Relaxed crystal structures

BaFe2O4 (R3), relaxed in r2SCAN+U:
{"group": "R3", "cell": {"a": 5.464, "c": 14.374}, "sites": [["Ba", "3a", 0, 0, 0.366], ["Fe", "3a", 0, 0, 0.123], ["Fe", "3a", 0, 0, 0.8669], ["O", "3a", 0, 0, -0.0046], ["O", "9b", 0.3522, -0.0001, 0.4931]]}

Ba2Fe6O11 (R3), relaxed in r2SCAN+U:
{"group": "R3", "cell": {"a": 5.234, "c": 35.228}, "sites": [["Ba", "3a", 0, 0, 0.7592], ["Ba", "3a", 0, 0, 0.5619], ["Fe", "3a", 0, 0, 0.0435], ["Fe", "3a", 0, 0, 0.955], ["Fe", "3a", 0, 0, 0.15], ["Fe", "3a", 0, 0, 0.8507], ["Fe", "3a", 0, 0, 0.334], ["Fe", "3a", 0, 0, 0.6624], ["O", "3a", 0, 0, 0.0965], ["O", "3a", 0, 0, 0.9027], ["O", "9b", 0.353, 0.0024, 0.0311], ["O", "9b", 0.6502, 0.0044, 0.9671], ["O", "9b", 0.6621, -0.0023, 0.5001]]}

Ba2Fe6O11 (R3), relaxed in PBE+U:
{"group": "R3", "cell": {"a": 5.282, "c": 34.631}, "sites": [["Ba", "3a", 0, 0, 0.4326], ["Ba", "3a", 0, 0, 0.5651], ["Fe", "3a", 0, 0, 0.0441], ["Fe", "3a", 0, 0, 0.9537], ["Fe", "3a", 0, 0, 0.1516], ["Fe", "3a", 0, 0, 0.8461], ["Fe", "3a", 0, 0, 0.3284], ["Fe", "3a", 0, 0, 0.6694], ["O", "3a", 0, 0, 0.0978], ["O", "3a", 0, 0, 0.8999], ["O", "9b", 0.3452, -0.0095, 0.0317], ["O", "9b", 0.6549, 0.0094, 0.9661], ["O", "9b", 0.3206, 0, 0.4988]]}
